Relaxed structures from a DFT study of As on Cu's site in Cu (Fm-3m)

They can include metastable forms and reference structures, such as a clean host or a free molecule. Learned potentials proposed many of the starting structures, and made any amorphous part.

A periodic cell (AsCu215), relaxed in r2SCAN:
216
Lattice="0 10.7276 10.7276 10.7276 0 10.7276 10.7276 10.7276 0" pbc="T T T"
As 0 0 0
Cu 1.816 1.816 0
Cu 3.583 3.583 0
Cu 5.364 5.364 0
Cu 7.145 7.145 0
Cu 8.911 8.911 0
Cu 1.816 0 1.816
Cu 0 1.816 1.816
Cu 3.584 1.792 1.792
Cu 1.792 3.584 1.792
Cu 5.366 3.578 1.79
Cu 3.578 5.366 1.79
Cu 7.15 5.362 1.79
Cu 5.362 7.15 1.79
Cu 8.935 7.144 1.792
Cu 7.144 8.935 1.792
Cu 10.728 8.911 1.816
Cu 8.911 10.728 1.816
Cu 3.583 0 3.583
Cu 1.792 1.792 3.584
Cu 5.366 1.79 3.578
Cu 0 3.583 3.583
Cu 3.58 3.58 3.58
Cu 7.151 3.576 3.576
Cu 1.79 5.366 3.578
Cu 5.364 5.364 3.577
Cu 8.938 5.362 3.578
Cu 7.148 7.148 3.58
Cu 10.728 7.145 3.583
Cu 3.576 7.151 3.576
Cu 5.362 8.938 3.578
Cu 8.935 8.935 3.584
Cu 12.52 8.935 3.584
Cu 7.145 10.728 3.583
Cu 10.728 10.728 3.604
Cu 8.935 12.52 3.584
Cu 5.364 0 5.364
Cu 3.578 1.79 5.366
Cu 7.15 1.79 5.362
Cu 1.79 3.578 5.366
Cu 5.364 3.577 5.364
Cu 8.938 3.578 5.362
Cu 0 5.364 5.364
Cu 3.577 5.364 5.364
Cu 7.15 5.364 5.364
Cu 10.728 5.364 5.364
Cu 1.79 7.15 5.362
Cu 8.938 7.15 5.366
Cu 5.364 7.15 5.364
Cu 3.578 8.938 5.362
Cu 7.15 8.938 5.366
Cu 10.728 8.935 5.37
Cu 5.364 10.728 5.364
Cu 8.935 10.728 5.37
Cu 12.52 10.728 5.37
Cu 10.728 12.52 5.37
Cu 7.145 0 7.145
Cu 5.362 1.79 7.15
Cu 8.935 1.792 7.144
Cu 7.148 3.58 7.148
Cu 10.728 3.583 7.145
Cu 1.79 5.362 7.15
Cu 8.938 5.366 7.15
Cu 0 7.145 7.145
Cu 3.58 7.148 7.148
Cu 1.792 8.935 7.144
Cu 5.366 8.938 7.15
Cu 3.583 10.728 7.145
Cu 3.576 3.576 7.151
Cu 5.364 5.364 7.15
Cu 7.151 7.151 7.151
Cu 10.728 7.152 7.152
Cu 14.304 7.151 7.151
Cu 8.939 8.939 7.153
Cu 12.516 8.939 7.153
Cu 7.152 10.728 7.152
Cu 10.728 10.728 7.153
Cu 14.303 10.728 7.152
Cu 8.939 12.516 7.153
Cu 12.516 12.516 7.153
Cu 7.151 14.304 7.151
Cu 10.728 14.303 7.152
Cu 8.911 0 8.911
Cu 7.144 1.792 8.935
Cu 10.728 1.816 8.911
Cu 5.362 3.578 8.938
Cu 8.935 3.584 8.935
Cu 12.52 3.584 8.935
Cu 3.578 5.362 8.938
Cu 7.15 5.366 8.938
Cu 10.728 5.37 8.935
Cu 1.792 7.144 8.935
Cu 5.366 7.15 8.938
Cu 8.939 7.153 8.939
Cu 12.516 7.153 8.939
Cu 0 8.911 8.911
Cu 3.584 8.935 8.935
Cu 7.153 8.939 8.939
Cu 10.728 8.94 8.94
Cu 14.303 8.939 8.939
Cu 17.872 8.935 8.935
Cu 1.816 10.728 8.911
Cu 5.37 10.728 8.935
Cu 8.94 10.728 8.94
Cu 12.515 10.728 8.94
Cu 16.086 10.728 8.935
Cu 3.584 12.52 8.935
Cu 7.153 12.516 8.939
Cu 10.728 12.515 8.94
Cu 14.303 12.516 8.939
Cu 8.939 14.303 8.939
Cu 12.516 14.303 8.939
Cu 10.728 16.086 8.935
Cu 8.935 17.872 8.935
Cu 8.911 1.816 10.728
Cu 7.145 3.583 10.728
Cu 10.728 3.604 10.728
Cu 5.364 5.364 10.728
Cu 8.935 5.37 10.728
Cu 12.52 5.37 10.728
Cu 3.583 7.145 10.728
Cu 7.152 7.152 10.728
Cu 10.728 7.153 10.728
Cu 14.303 7.152 10.728
Cu 1.816 8.911 10.728
Cu 5.37 8.935 10.728
Cu 8.94 8.94 10.728
Cu 12.515 8.94 10.728
Cu 16.086 8.935 10.728
Cu 3.604 10.728 10.728
Cu 7.153 10.728 10.728
Cu 10.728 10.728 10.728
Cu 14.303 10.728 10.728
Cu 17.852 10.728 10.728
Cu 5.37 12.52 10.728
Cu 8.94 12.515 10.728
Cu 12.515 12.515 10.728
Cu 16.086 12.52 10.728
Cu 7.152 14.303 10.728
Cu 10.728 14.303 10.728
Cu 14.303 14.303 10.728
Cu 8.935 16.086 10.728
Cu 12.52 16.086 10.728
Cu 10.728 17.852 10.728
Cu 8.935 3.584 12.52
Cu 10.728 5.37 12.52
Cu 8.939 7.153 12.516
Cu 12.516 7.153 12.516
Cu 3.584 8.935 12.52
Cu 7.153 8.939 12.516
Cu 10.728 8.94 12.515
Cu 14.303 8.939 12.516
Cu 5.37 10.728 12.52
Cu 8.94 10.728 12.515
Cu 12.515 10.728 12.515
Cu 16.086 10.728 12.52
Cu 7.153 12.516 12.516
Cu 10.728 12.515 12.515
Cu 14.303 12.516 12.516
Cu 17.872 12.52 12.52
Cu 8.939 14.303 12.516
Cu 12.516 14.303 12.516
Cu 16.089 14.306 12.518
Cu 10.728 16.086 12.52
Cu 14.306 16.089 12.518
Cu 17.877 16.094 12.518
Cu 12.52 17.872 12.52
Cu 16.094 17.877 12.518
Cu 7.151 7.151 14.304
Cu 10.728 7.152 14.303
Cu 8.939 8.939 14.303
Cu 12.516 8.939 14.303
Cu 7.152 10.728 14.303
Cu 10.728 10.728 14.303
Cu 14.303 10.728 14.303
Cu 8.939 12.516 14.303
Cu 12.516 12.516 14.303
Cu 16.089 12.518 14.306
Cu 10.728 14.303 14.303
Cu 14.304 14.304 14.304
Cu 17.876 14.307 14.307
Cu 12.518 16.089 14.306
Cu 16.091 16.091 14.305
Cu 19.665 16.094 14.306
Cu 14.307 17.876 14.307
Cu 16.094 19.665 14.306
Cu 10.728 8.935 16.086
Cu 8.935 10.728 16.086
Cu 12.52 10.728 16.086
Cu 10.728 12.52 16.086
Cu 14.306 12.518 16.089
Cu 17.877 12.518 16.094
Cu 12.518 14.306 16.089
Cu 16.091 14.305 16.091
Cu 19.665 14.306 16.094
Cu 14.305 16.091 16.091
Cu 17.878 16.091 16.091
Cu 12.518 17.877 16.094
Cu 16.091 17.878 16.091
Cu 19.665 17.877 16.089
Cu 14.306 19.665 16.094
Cu 17.877 19.665 16.089
Cu 8.935 8.935 17.872
Cu 10.728 10.728 17.852
Cu 12.52 12.52 17.872
Cu 16.094 12.518 17.877
Cu 14.307 14.307 17.876
Cu 12.518 16.094 17.877
Cu 16.091 16.091 17.878
Cu 19.665 16.089 17.877
Cu 17.876 17.876 17.876
Cu 16.089 19.665 17.877
Cu 16.094 14.306 19.665
Cu 14.306 16.094 19.665
Cu 17.877 16.089 19.665
Cu 16.089 17.877 19.665
